Relaxed structures from a DFT study of these cases:
- tricarbonyl(cycloheptatriene)molybdenum adsorbed on a full inhibitor layer of bis(dimethylamino)dimethylsilane (bound by SiMe2(NMe2)2 + H* → SiC4H12N* + C2H7N; 2.1 per nm²) on amorphous SiO2 with 4.1 OH per nm²
- the reaction [C4H12NSi]* + Mo(cht)(CO)3 → [C4H12NSi]Mo(cht)(CO)2* + CO (Mo(cht)(CO)3 = tricarbonyl(cycloheptatriene)molybdenum) at a full inhibitor layer of bis(dimethylamino)dimethylsilane (bound by SiMe2(NMe2)2 + H* → SiC4H12N* + C2H7N; 2.1 per nm²) on amorphous SiO2 with 4.1 OH per nm²
- the reaction O-H* + Mo(cht)(CO)3 → O-Mo(CO)3(cht·H)* (Mo(cht)(CO)3 = tricarbonyl(cycloheptatriene)molybdenum) at a full inhibitor layer of bis(dimethylamino)dimethylsilane (bound by SiMe2(NMe2)2 + H* → SiC4H12N* + C2H7N; 2.1 per nm²) on amorphous SiO2 with 4.1 OH per nm²
- the reaction Mo(cht)(CO)3 → Mo(cht)(CO)2* + CO (Mo(cht)(CO)3 = tricarbonyl(cycloheptatriene)molybdenum) at a full inhibitor layer of bis(dimethylamino)dimethylsilane (bound by SiMe2(NMe2)2 + H* → SiC4H12N* + C2H7N; 2.1 per nm²) on amorphous SiO2 with 4.1 OH per nm²
- tricarbonyl(cycloheptatriene)molybdenum adsorbed on a full inhibitor layer of bis(dimethylamino)dimethylsilane (bound by SiMe2(NMe2)2 + H* → SiC4H12N* + C2H7N; 2.1 per nm²), less one molecule per cell, on amorphous SiO2 with 4.1 OH per nm²
- the reaction O-H* + Mo(cht)(CO)3 → O-Mo(CO)3(cht·H)* (Mo(cht)(CO)3 = tricarbonyl(cycloheptatriene)molybdenum) at a full inhibitor layer of bis(dimethylamino)dimethylsilane (bound by SiMe2(NMe2)2 + H* → SiC4H12N* + C2H7N; 2.1 per nm²), less one molecule per cell, on amorphous SiO2 with 4.1 OH per nm²
- the reaction Mo(cht)(CO)3 → Mo(cht)(CO)2* + CO (Mo(cht)(CO)3 = tricarbonyl(cycloheptatriene)molybdenum) at a full inhibitor layer of bis(dimethylamino)dimethylsilane (bound by SiMe2(NMe2)2 + H* → SiC4H12N* + C2H7N; 2.1 per nm²), less one molecule per cell, on amorphous SiO2 with 4.1 OH per nm²
- the reaction [C4H12NSi]* + Mo(cht)(CO)3 → [C4H12NSi]Mo(cht)(CO)2* + CO (Mo(cht)(CO)3 = tricarbonyl(cycloheptatriene)molybdenum) at a full inhibitor layer of bis(dimethylamino)dimethylsilane (bound by SiMe2(NMe2)2 + H* → SiC4H12N* + C2H7N; 2.1 per nm²), less one molecule per cell, on amorphous SiO2 with 4.1 OH per nm²

They can include metastable forms and reference structures, such as a clean host or a free molecule. Learned potentials proposed many of the starting structures, and made any amorphous part.

A slab (C18H42MoN2O63Si31), relaxed in r2SCAN+rVV10 with the first 34 atoms held:
157
Lattice="12.0481 0 0 -0.1842 12.0409 0 0 0 30" pbc="T T F"
H 6.495 8.504 6
H 1.397 2.37 6.221
H 5.891 4.253 6.189
H 11.44 11.547 6.235
O 0.269 11.591 6.618
O 0.771 2.226 6.933
O 8.161 3.645 7.092
H 10.633 4.226 7.212
Si 6.606 3.958 7.436
Si 6.571 8.685 7.449
Si 0.771 0.764 7.654
O 7.192 10.182 7.744
H 2.94 4.14 7.884
Si 9.444 3.98 8.027
O 5.941 2.668 8.148
O 7.549 7.546 8.092
O 5.076 8.57 8.086
O 2.237 0.405 8.21
O 6.488 5.182 8.481
O 9.145 0.083 8.704
O 11.695 0.874 8.784
O 9.067 5.368 8.81
O 3.884 10.753 8.875
O 9.703 2.679 8.951
Si 7.654 6.183 8.968
Si 7.948 10.878 9.001
Si 3.326 0.06 9.346
Si 10.2 1.178 9.301
Si 4.285 9.267 9.312
O 8.806 9.659 9.647
O 2.968 8.441 9.835
O 6.863 11.426 10.101
O 5.329 9.28 10.562
O 2.308 11.819 10.685
Si 3.017 4.291 9.335
O 3.046 5.889 9.449
O 4.483 1.157 9.664
Si 5.373 2.512 9.667
O 4.381 3.732 9.998
O 1.8 3.617 10.173
O 7.316 6.467 10.519
Si 2.865 7.015 10.561
O 6.576 2.648 10.77
O 10.332 1.06 10.906
O 1.417 6.781 11.245
Si 9.177 9.491 11.225
O 10.642 10.062 11.498
O 11.75 3.179 11.599
O 4.142 7.027 11.575
Si 1.312 3.301 11.692
Si 7.068 11.497 11.701
O 9.006 7.979 11.75
O 9.095 3.119 11.918
Si 4.97 8.397 11.916
O 7.955 0.855 12.008
Si 10.502 2.241 12.005
Si 7.605 2.419 12.004
Si 7.666 7.087 11.962
Si 2.01 0.296 12.133
O 8.117 10.344 12.115
O 2.027 1.931 12.227
O 0.3 11.882 12.326
O 6.407 7.965 12.521
O 1.646 4.584 12.658
Si 1.121 6.13 12.703
O 5.802 11.391 12.699
Si 11.431 10.644 12.784
O 3.993 9.239 12.879
O 7.951 5.943 13.043
O 11.622 6.238 13.197
O 0.346 9.411 13.205
O 2.731 11.576 13.236
O 10.789 1.726 13.5
O 7.028 2.765 13.476
H 9.31 3.848 13.619
H 4.942 5.508 13.688
O 1.892 7.158 13.718
O 10.406 11.194 13.924
Si 3.354 10.266 13.961
H 7.831 10.269 14.125
Si 1.129 8.496 14.284
Si 5.899 11.349 14.356
O 9.271 4.219 14.513
Si 8.527 5.661 14.534
Si 10.267 0.64 14.622
H 4.915 3.974 14.552
O 8.671 0.962 14.674
C 4.723 5.044 14.653
Si 7.348 1.879 14.838
H 3.655 5.185 14.839
Si 11.26 6.536 14.782
O 7.126 10.382 14.775
O 9.665 6.769 14.921
O 2.277 9.459 14.883
O 4.534 10.73 14.94
O 6.153 0.793 14.962
H 5.87 8.178 15.198
O -0.03 7.922 15.264
O 11.86 5.335 15.629
O 7.37 5.648 15.64
H 1.898 3.423 15.763
O 2.125 0.151 15.878
H 10.057 9.25 15.945
Si 5.735 5.84 15.987
O 10.851 0.719 16.083
H 7.582 3.681 16.141
C 5.451 7.67 16.069
H 4.381 7.89 16.106
O 7.287 2.763 16.176
H 0.467 2.558 16.312
C 1.022 11.953 16.512
C 1.239 3.267 16.623
H 7.827 9.588 16.69
H 4.257 3.515 16.775
H 2.513 6.203 16.896
H 8.424 11.965 16.89
H 10.163 3.464 16.961
H 5.905 8.124 16.952
C 9.924 9.553 16.976
Si 0.457 4.882 17.083
H 1.827 2.818 17.423
N 5.43 5.1 17.495
H 11.854 8.85 17.499
C 8.543 9.883 17.451
C 4.729 3.849 17.697
H 9.153 4.713 17.711
C 1.727 6.118 17.653
H 1.309 7.115 17.809
C 10.969 9.382 17.832
C 8.342 11.352 17.79
Mo 11.51 11.769 17.794
C 10.02 4.053 17.869
H 5.409 3.055 18.029
N 11.209 4.816 18.193
H 7.324 11.516 18.168
H 8.351 9.294 18.355
H 3.943 3.967 18.456
H 6.644 6.489 18.505
H 2.214 5.805 18.579
H 9.76 3.36 18.68
C 6.094 5.565 18.695
C 11.957 1.405 18.768
C 9.301 11.821 18.839
C 1.029 11.439 18.929
H 6.813 4.822 19.069
C 11.02 9.986 19.138
H 9.21 0.727 19.297
O 0.049 2.273 19.514
C 11.121 5.502 19.458
H 5.372 5.761 19.499
H 10.269 6.199 19.477
C 10.189 11.059 19.596
O 1.986 11.321 19.56
H -0.021 6.075 19.654
H 11.723 9.58 19.854
H 10.985 4.793 20.287
H 10.484 11.462 20.56

A slab (C18H42MoN2O63Si31), relaxed in r2SCAN+rVV10 with the first 34 atoms held:
157
Lattice="12.0481 0 0 -0.1842 12.0409 0 0 0 30" pbc="T T F"
H 6.495 8.504 6
H 1.397 2.37 6.221
H 5.891 4.253 6.189
H 11.44 11.547 6.235
O 0.269 11.591 6.618
O 0.771 2.226 6.933
O 8.161 3.645 7.092
H 10.633 4.226 7.212
Si 6.606 3.958 7.436
Si 6.571 8.685 7.449
Si 0.771 0.764 7.654
O 7.192 10.182 7.744
H 2.94 4.14 7.884
Si 9.444 3.98 8.027
O 5.941 2.668 8.148
O 7.549 7.546 8.092
O 5.076 8.57 8.086
O 2.237 0.405 8.21
O 6.488 5.182 8.481
O 9.145 0.083 8.704
O 11.695 0.874 8.784
O 9.067 5.368 8.81
O 3.884 10.753 8.875
O 9.703 2.679 8.951
Si 7.654 6.183 8.968
Si 7.948 10.878 9.001
Si 3.326 0.06 9.346
Si 10.2 1.178 9.301
Si 4.285 9.267 9.312
O 8.806 9.659 9.647
O 2.968 8.441 9.835
O 6.863 11.426 10.101
O 5.329 9.28 10.562
O 2.308 11.819 10.685
Si 3.017 4.291 9.335
O 3.049 5.889 9.448
O 4.483 1.157 9.664
Si 5.374 2.511 9.667
O 4.381 3.731 9.999
O 1.8 3.618 10.172
O 7.315 6.467 10.519
Si 2.865 7.015 10.56
O 6.576 2.648 10.77
O 10.332 1.061 10.906
O 1.416 6.78 11.242
Si 9.177 9.491 11.225
O 10.642 10.061 11.497
O 11.749 3.181 11.597
O 4.141 7.028 11.577
Si 1.312 3.302 11.691
Si 7.068 11.498 11.701
O 9.005 7.98 11.751
O 9.094 3.12 11.92
Si 4.969 8.398 11.917
O 7.956 0.855 12.007
Si 10.502 2.244 12.005
Si 7.606 2.418 12.005
Si 7.664 7.087 11.962
Si 2.009 0.297 12.133
O 8.117 10.344 12.114
O 2.025 1.932 12.225
O 0.299 11.881 12.325
O 6.405 7.966 12.521
O 1.647 4.584 12.657
Si 1.122 6.13 12.701
O 5.802 11.392 12.699
Si 11.43 10.644 12.783
O 3.991 9.243 12.877
O 7.951 5.943 13.043
O 11.623 6.238 13.193
O 0.344 9.412 13.205
O 2.728 11.58 13.24
O 10.791 1.728 13.5
O 7.027 2.763 13.476
H 9.306 3.847 13.632
H 4.935 5.5 13.692
O 1.893 7.159 13.714
O 10.405 11.195 13.922
Si 3.353 10.268 13.962
H 7.832 10.268 14.125
Si 1.13 8.496 14.283
Si 5.9 11.348 14.356
O 9.257 4.219 14.524
Si 8.523 5.667 14.537
Si 10.27 0.641 14.621
H 4.928 3.967 14.558
O 8.673 0.966 14.674
C 4.724 5.034 14.659
Si 7.348 1.878 14.838
H 3.655 5.163 14.848
Si 11.262 6.535 14.779
O 7.126 10.38 14.774
O 9.667 6.77 14.918
O 2.277 9.459 14.883
O 4.534 10.73 14.94
O 6.154 0.791 14.964
H 5.842 8.176 15.186
O -0.027 7.919 15.263
O 11.863 5.332 15.623
O 7.367 5.669 15.642
H 1.901 3.422 15.785
O 2.158 0.139 15.927
H 10.104 9.258 15.94
Si 5.731 5.844 15.989
O 10.857 0.718 16.08
C 5.43 7.672 16.062
H 4.359 7.883 16.1
O 7.28 2.762 16.177
H 7.614 3.666 16.15
H 0.464 2.561 16.321
C 1.04 11.954 16.545
C 1.233 3.27 16.639
H 7.863 9.566 16.665
H 4.279 3.505 16.787
H 2.519 6.196 16.896
H 5.884 8.137 16.939
H 8.428 11.95 16.875
H 10.154 3.478 16.97
C 9.958 9.557 16.97
Si 0.453 4.89 17.083
H 1.813 2.823 17.446
C 8.569 9.868 17.433
N 5.429 5.11 17.501
H 11.888 8.867 17.513
C 1.727 6.125 17.647
C 4.738 3.855 17.71
H 9.148 4.749 17.69
H 1.315 7.126 17.79
C 10.995 9.39 17.837
C 8.345 11.334 17.772
Mo 11.507 11.779 17.802
C 10.008 4.084 17.867
H 5.422 3.071 18.057
H 7.322 11.484 18.142
N 11.201 4.841 18.189
H 8.375 9.276 18.334
H 3.944 3.972 18.46
H 6.62 6.522 18.507
H 2.205 5.818 18.58
H 9.735 3.407 18.688
C 6.081 5.592 18.701
C 11.921 1.426 18.768
C 9.29 11.811 18.831
C 1.01 11.488 18.967
H 6.807 4.861 19.085
C 11.025 9.993 19.144
H 9.186 0.713 19.289
C 11.107 5.548 19.443
H 10.261 6.252 19.443
O -0.005 2.292 19.518
H 5.352 5.785 19.5
H -0.032 6.117 19.637
C 10.179 11.057 19.594
O 1.956 11.401 19.62
H 11.728 9.596 19.867
H 10.959 4.853 20.281
H 10.463 11.463 20.56

A slab (C8H34N2O60Si31), relaxed in r2SCAN+rVV10 with the first 34 atoms held:
135
Lattice="12.0481 0 0 -0.1842 12.0409 0 0 0 27.5" pbc="T T F"
H 6.495 8.504 6
H 1.397 2.37 6.221
H 5.891 4.253 6.189
H 11.44 11.547 6.235
O 0.269 11.591 6.618
O 0.771 2.226 6.933
O 8.161 3.645 7.092
H 10.633 4.226 7.212
Si 6.606 3.958 7.436
Si 6.571 8.685 7.449
Si 0.771 0.764 7.654
O 7.192 10.182 7.743
H 2.94 4.14 7.884
Si 9.444 3.98 8.027
O 5.941 2.668 8.148
O 7.549 7.546 8.092
O 5.076 8.57 8.086
O 2.237 0.405 8.21
O 6.488 5.182 8.481
O 9.145 0.083 8.704
O 11.695 0.874 8.784
O 9.067 5.368 8.81
O 3.884 10.753 8.875
O 9.703 2.679 8.951
Si 7.654 6.183 8.968
Si 7.948 10.878 9
Si 3.326 0.06 9.347
Si 10.2 1.178 9.301
Si 4.285 9.267 9.312
O 8.806 9.659 9.647
O 2.968 8.441 9.835
O 6.863 11.426 10.101
O 5.329 9.28 10.562
O 2.308 11.819 10.685
Si 3.023 4.295 9.33
O 3.016 5.889 9.471
O 4.473 1.163 9.661
Si 5.367 2.512 9.663
O 4.392 3.746 9.992
O 1.814 3.582 10.144
O 7.314 6.456 10.522
Si 2.85 7.024 10.577
O 6.557 2.617 10.775
O 10.341 1.079 10.899
Si 9.187 9.483 11.223
O 1.402 6.798 11.277
O 11.738 3.262 11.529
O 10.657 10.034 11.523
O 4.128 7.036 11.589
Si 1.308 3.308 11.66
O 9.01 7.968 11.732
Si 7.089 11.489 11.708
O 9.06 3.162 11.834
Si 10.484 2.327 11.917
Si 4.968 8.403 11.921
O 7.972 0.852 12.036
Si 7.6 2.415 11.998
Si 7.664 7.09 11.962
Si 2.002 0.281 12.141
O 8.141 10.343 12.108
O 1.962 1.919 12.218
O 0.315 11.813 12.361
O 6.406 7.969 12.515
O 1.7 4.579 12.623
Si 1.167 6.123 12.738
O 5.845 11.359 12.731
Si 11.402 10.618 12.836
O 3.99 9.263 12.87
O 7.972 5.971 13.063
O 11.707 6.122 13.343
O 2.742 11.61 13.268
O 10.763 1.821 13.403
O 0.223 9.36 13.366
O 7.06 2.773 13.477
H 9.302 3.865 13.579
O 1.934 7.18 13.724
O 10.347 11.265 13.905
Si 3.367 10.279 13.97
Si 1.137 8.472 14.368
H 7.97 10.358 14.405
Si 5.946 11.322 14.389
Si 10.313 0.74 14.53
O 9.294 4.221 14.478
Si 8.58 5.676 14.534
O 8.755 1.078 14.827
Si 7.361 1.923 14.866
Si 11.311 6.458 14.912
O 9.724 6.766 14.942
O 2.28 9.486 14.889
O 7.131 10.337 14.877
O 4.557 10.727 14.948
O 6.222 0.779 14.956
H 1.534 2.866 15.067
H 5.474 7.974 15.145
H 4.561 6.469 15.254
H 2.554 4.278 15.352
O 0.095 7.785 15.408
O 7.438 5.639 15.658
O 11.239 0.851 15.825
C 1.943 3.517 15.844
C 5.092 7.222 15.841
O 11.689 5.224 15.853
H 7.288 3.82 16.044
O 7.191 2.861 16.155
H 11.345 1.731 16.295
H 2.613 2.917 16.464
H 4.375 7.72 16.499
H 7.913 8.543 16.658
Si 0.576 4.295 16.822
Si 6.535 6.521 16.771
H 9.764 4.007 17.035
H 4.109 5.114 17.208
N 11.579 3.017 17.418
C 7.661 7.83 17.446
H 5.002 3.632 17.597
C 10.215 3.386 17.806
H 1.773 6.21 17.822
H 8.596 7.42 17.831
H 9.603 2.485 17.904
C 4.806 4.665 17.915
N 6.024 5.447 17.997
H 1.165 1.894 18.146
C 1.183 5.375 18.209
H 7.172 8.385 18.249
C 0.152 2.171 18.444
H 11.626 1.248 18.555
H 7.233 3.87 18.734
H 10.188 3.922 18.765
H 0.339 5.799 18.758
H 4.312 4.631 18.894
H 1.807 4.829 18.92
C 6.96 4.908 18.967
H 7.874 5.503 18.994
H 0.196 2.671 19.421
H 6.523 4.922 19.974

A slab (C18H42MoN2O63Si31), relaxed in r2SCAN+rVV10 with the first 34 atoms held:
157
Lattice="12.0481 0 0 -0.1842 12.0409 0 0 0 30" pbc="T T F"
H 6.495 8.504 6
H 1.397 2.37 6.221
H 5.891 4.253 6.189
H 11.44 11.547 6.235
O 0.269 11.591 6.618
O 0.771 2.226 6.933
O 8.161 3.645 7.092
H 10.633 4.226 7.212
Si 6.606 3.958 7.436
Si 6.571 8.685 7.449
Si 0.771 0.764 7.654
O 7.192 10.182 7.744
H 2.94 4.14 7.884
Si 9.444 3.98 8.027
O 5.941 2.668 8.148
O 7.549 7.546 8.092
O 5.076 8.57 8.086
O 2.237 0.405 8.21
O 6.488 5.182 8.481
O 9.145 0.083 8.704
O 11.695 0.874 8.784
O 9.067 5.368 8.81
O 3.884 10.753 8.875
O 9.703 2.679 8.951
Si 7.654 6.183 8.968
Si 7.948 10.878 9.001
Si 3.326 0.06 9.346
Si 10.2 1.178 9.301
Si 4.285 9.267 9.312
O 8.806 9.659 9.647
O 2.968 8.441 9.835
O 6.863 11.426 10.101
O 5.329 9.28 10.562
O 2.308 11.819 10.685
Si 3.021 4.3 9.331
O 3.001 5.892 9.492
O 4.469 1.166 9.664
Si 5.366 2.515 9.664
O 4.392 3.751 9.988
O 1.815 3.58 10.142
O 7.308 6.462 10.519
Si 2.839 7.032 10.594
O 6.549 2.622 10.782
O 10.332 1.07 10.899
Si 9.197 9.476 11.219
O 1.394 6.813 11.307
O 11.736 3.257 11.51
O 10.671 10.029 11.507
O 4.119 7.05 11.605
Si 1.303 3.316 11.656
O 9.019 7.958 11.724
Si 7.095 11.466 11.715
O 9.058 3.156 11.813
Si 10.481 2.327 11.906
Si 4.973 8.409 11.922
Si 7.598 2.416 11.998
Si 7.664 7.096 11.959
Si 2.008 0.299 12.133
O 7.937 0.848 12.057
O 8.165 10.344 12.092
O 1.973 1.933 12.222
O 0.324 11.831 12.341
O 6.412 7.986 12.51
O 1.681 4.584 12.625
O 5.855 11.287 12.75
Si 1.152 6.127 12.766
Si 11.418 10.626 12.809
O 4.004 9.279 12.88
O 7.926 5.962 13.056
O 0.268 9.378 13.318
O 2.754 11.635 13.271
O 10.766 1.837 13.395
O 11.699 6.121 13.391
O 7.094 2.793 13.487
H 9.335 3.917 13.549
O 1.925 7.179 13.753
O 10.402 11.279 13.901
Si 3.36 10.291 13.958
Si 1.132 8.487 14.357
Si 5.996 11.303 14.399
Si 10.351 0.746 14.524
O 9.33 4.263 14.451
Si 8.554 5.688 14.525
O 8.792 1.066 14.847
O 6.264 0.774 14.912
Si 7.407 1.923 14.858
H 4.682 6.191 14.875
Si 11.238 6.532 14.929
O 9.652 6.844 14.887
H 5.371 7.817 14.949
O 2.283 9.498 14.88
O 7.16 10.308 14.86
O 4.555 10.746 14.969
H 1.7 3.358 15.119
O 0.047 7.86 15.389
H 7.894 10.575 15.432
H 2.419 4.927 15.509
H 3.512 1.534 15.568
C 4.99 6.99 15.555
O 7.434 5.58 15.666
H 1.735 0.01 15.796
O 11.298 0.876 15.806
C 1.967 4.028 15.94
O 11.519 5.362 15.975
H 7.223 3.799 16.07
H 4.116 7.352 16.093
O 7.227 2.831 16.163
H 11.437 1.761 16.268
H 2.732 3.543 16.544
C 3.405 1.104 16.559
H 7.679 8.5 16.591
C 2.344 0.141 16.683
Si 6.37 6.427 16.658
C 9.625 10.343 16.745
H 9.708 3.799 16.93
Si 0.479 4.495 16.93
H 5.204 2.066 17.107
Mo 4.197 11.148 17.324
N 11.622 3.059 17.393
C 7.407 7.787 17.372
C 4.388 1.46 17.49
H 1.144 10.553 17.549
H 3.795 5.567 17.568
O 10.361 10.088 17.557
C 10.208 3.259 17.731
H 9.714 2.289 17.839
N 5.854 5.274 17.812
H 8.334 7.386 17.793
C 6.092 11.092 17.761
C 1.873 11.332 17.754
C 4.21 9.31 17.966
H 1.403 6.454 18.111
O 7.211 11.158 18.08
H 1.316 2.212 18.229
H 6.884 8.331 18.158
C 4.491 5.124 18.276
C 0.251 2.295 18.449
H 4.239 4.06 18.388
H 7.838 4.856 18.369
C 0.907 5.528 18.414
O 4.148 8.249 18.446
H 11.894 1.281 18.496
H 10.083 3.808 18.675
C 6.821 4.718 18.742
C 4.535 0.876 18.772
H 6.664 3.639 18.863
H 0.008 5.805 18.972
C 2.61 11.269 18.966
H 1.58 5.006 19.097
H 4.333 5.614 19.246
H 5.463 1.107 19.283
H 0.13 2.763 19.435
C 3.375 0.45 19.636
H 2.384 10.424 19.606
H 6.754 5.189 19.733
H 2.641 1.249 19.812
H 3.764 0.153 20.609

A slab (C17H42MoN2O62Si31), relaxed in r2SCAN+rVV10 with the first 34 atoms held:
155
Lattice="12.0481 0 0 -0.1842 12.0409 0 0 0 30" pbc="T T F"
H 6.495 8.504 6
H 1.397 2.37 6.221
H 5.891 4.253 6.189
H 11.44 11.547 6.235
O 0.269 11.591 6.618
O 0.771 2.226 6.933
O 8.161 3.645 7.092
H 10.633 4.226 7.212
Si 6.606 3.958 7.436
Si 6.571 8.685 7.449
Si 0.771 0.764 7.654
O 7.192 10.182 7.744
H 2.94 4.14 7.884
Si 9.444 3.98 8.027
O 5.941 2.668 8.148
O 7.549 7.546 8.092
O 5.076 8.57 8.086
O 2.237 0.405 8.21
O 6.488 5.182 8.481
O 9.145 0.083 8.704
O 11.695 0.874 8.784
O 9.067 5.368 8.81
O 3.884 10.753 8.875
O 9.703 2.679 8.951
Si 7.654 6.183 8.968
Si 7.948 10.878 9.001
Si 3.326 0.06 9.346
Si 10.2 1.178 9.301
Si 4.285 9.267 9.312
O 8.806 9.659 9.647
O 2.968 8.441 9.835
O 6.863 11.426 10.101
O 5.329 9.28 10.562
O 2.308 11.819 10.685
Si 3.024 4.298 9.332
O 3.005 5.891 9.49
O 4.471 1.165 9.663
Si 5.368 2.514 9.665
O 4.396 3.751 9.989
O 1.82 3.574 10.143
O 7.311 6.462 10.519
Si 2.84 7.03 10.593
O 6.556 2.618 10.779
O 10.338 1.07 10.898
Si 9.191 9.48 11.223
O 1.396 6.807 11.305
O 11.742 3.256 11.514
O 10.659 10.038 11.523
O 4.12 7.05 11.603
Si 1.31 3.311 11.659
O 9.012 7.965 11.732
Si 7.089 11.483 11.707
O 9.066 3.157 11.814
Si 10.488 2.324 11.909
Si 4.974 8.408 11.923
O 7.955 0.85 12.049
Si 7.605 2.419 11.998
Si 7.663 7.09 11.961
Si 2.01 0.291 12.139
O 8.149 10.346 12.106
O 1.973 1.926 12.224
O 0.327 11.821 12.363
O 6.414 7.985 12.508
O 1.696 4.58 12.623
O 5.838 11.326 12.724
Si 1.162 6.122 12.767
Si 11.412 10.623 12.831
O 4.012 9.28 12.884
O 7.93 5.957 13.056
O 0.253 9.369 13.336
O 2.761 11.628 13.273
O 10.775 1.824 13.393
O 11.714 6.107 13.397
O 7.094 2.79 13.483
H 9.336 3.917 13.548
O 1.934 7.182 13.745
O 10.375 11.268 13.916
Si 3.366 10.286 13.967
Si 1.136 8.48 14.365
H 8.002 10.328 14.434
Si 5.985 11.306 14.375
Si 10.353 0.75 14.538
O 9.329 4.259 14.452
Si 8.56 5.688 14.527
O 8.794 1.076 14.84
O 6.264 0.772 14.898
Si 7.405 1.923 14.859
H 4.703 6.262 14.911
Si 11.248 6.518 14.934
O 9.665 6.843 14.87
O 2.285 9.495 14.883
O 7.136 10.291 14.853
H 5.432 7.872 14.969
O 4.567 10.739 14.973
H 1.706 3.355 15.127
O 0.065 7.838 15.399
H 2.417 4.929 15.518
H 3.538 1.545 15.614
C 5.036 7.058 15.582
O 7.446 5.596 15.67
H 1.774 0.005 15.837
O 11.312 0.878 15.805
C 1.968 4.027 15.948
O 11.512 5.345 15.98
H 7.213 3.803 16.07
H 4.176 7.444 16.126
O 7.217 2.835 16.158
H 11.451 1.758 16.278
C 3.437 1.11 16.603
H 2.735 3.546 16.553
C 2.385 0.135 16.723
Si 6.411 6.468 16.68
H 7.764 8.542 16.66
H 9.71 3.778 16.942
Si 0.478 4.486 16.939
H 5.234 2.074 17.147
N 11.629 3.047 17.403
C 7.478 7.798 17.406
Mo 4.239 11.157 17.353
C 4.423 1.462 17.532
H 3.819 5.612 17.553
H 1.195 10.538 17.587
C 10.213 3.241 17.743
C 6.161 11.13 17.737
N 5.875 5.312 17.822
H 8.396 7.368 17.817
C 1.921 11.32 17.792
H 9.725 2.268 17.853
C 4.292 9.331 18.022
O 7.283 11.21 18.024
H 1.39 6.455 18.112
H 1.327 2.206 18.238
H 6.962 8.321 18.212
C 4.506 5.16 18.266
H 4.251 4.095 18.363
H 7.85 4.876 18.396
C 0.903 5.525 18.419
H 11.907 1.272 18.51
C 0.262 2.287 18.46
O 4.249 8.276 18.518
H 10.087 3.79 18.686
C 4.577 0.876 18.813
C 6.828 4.741 18.756
H 6.662 3.662 18.866
H 0.007 5.793 18.983
C 2.664 11.264 19.001
H 1.586 5.009 19.097
H 4.336 5.64 19.239
H 5.504 1.112 19.323
H 0.142 2.757 19.445
H 2.45 10.414 19.64
C 3.416 0.448 19.674
H 2.677 1.244 19.845
H 6.754 5.203 19.751
H 3.802 0.154 20.65
